CaZnIn (I4/mmm)

CaZnIn was built from CaMgIn (I4/mmm; itself a constructed crystal) by replacing Mg by Zn.

Method
Structure relaxed by r2SCAN in our DFT code. Relaxed separately: PBEsol (our DFT code).

Computing times, on virtual CPUs of a shared AMD EPYC server
Method | k-points | One run
r2SCAN (our DFT code) | 8×8×8 | 48 s on 1 CPU
PBEsol (our DFT code) | 8×8×8 | 21 s on 1 CPU
rMS-RPBEl (VASP) | 8×8×8 | not given
r2SCAN+SOC (our DFT code) | 8×8×8 | 96 s on 1 CPU
HSE06 (our DFT code) | 7×7×7 | 39 s on 6 CPUs
One run is the wall time to compute the 6-atom cell from scratch, at fixed geometry with those k-points, plus any analysis of its bands, orbitals and charges, which differs between methods.

A machine-learned potential finds that this structure, once disturbed, distorts and gains at least 7 meV per atom. The plasma energy is the unscreened one, from the bands' slopes on the Fermi surface, which was sampled on a fine grid of its own, and not on the k-mesh. It is not the plasmon's energy, which is shifted by transitions between bands. Among metals that have been measured, Drude fits to optical data mostly come within 10% of such values for simple and noble metals. They are up to about 40% lower for transition metals and their compounds, and lower still for strongly correlated ones. The mean over directions is a root mean square. The product ρλ of resistivity and mean free path follows from the Fermi surface alone, which was sampled on a fine grid of its own, and not on the k-mesh. It assumes one mean free path λ for all electrons, and gives neither ρ nor λ by itself. The smaller it is, the less resistivity a thin film's or wire's surfaces add. As a guide to real films it is rough: among metals that have been measured, fits to resistivity against thickness match it for some, and are larger for most, at times tenfold. The mean over directions is a harmonic one, and can be far from the value in any one direction: here the values in the basal plane and along c differ by a factor of up to 1.5.

Structure
{"space_group": "I4/mmm (No. 139)", "abc_angstrom": [4.472, 4.472, 14.973], "angles": [90, 90, 90], "sites": [["Zn", "4c", 0, 0.5, 0], ["Ca", "4e", 0, 0, 0.1596], ["In", "4e", 0, 0, 0.3872]]}

Properties
Property | Method and value
Formation energy (eV/atom) | r2SCAN gives −0.349, PBEsol gives −0.295
Volume per atom (Å³) | r2SCAN gives 24.95, PBEsol gives 24.23
Drude plasma energy (mean over directions), in eV | r2SCAN gives 4.52, PBEsol gives 4.51
Resistivity times mean free path, ρλ (mean over directions), in 10⁻¹⁶ Ω m² | r2SCAN gives 18.1, PBEsol gives 16.9

It has no band gap in r2SCAN. It has none in HSE06 either.

Stability
At 0 K, PBEsol finds no imaginary vibration at the zone centre, though the machine-learned potential PET-OMat-S finds it unstable, with imaginary vibration in a supercell of 48 atoms (down to 56i cm⁻¹).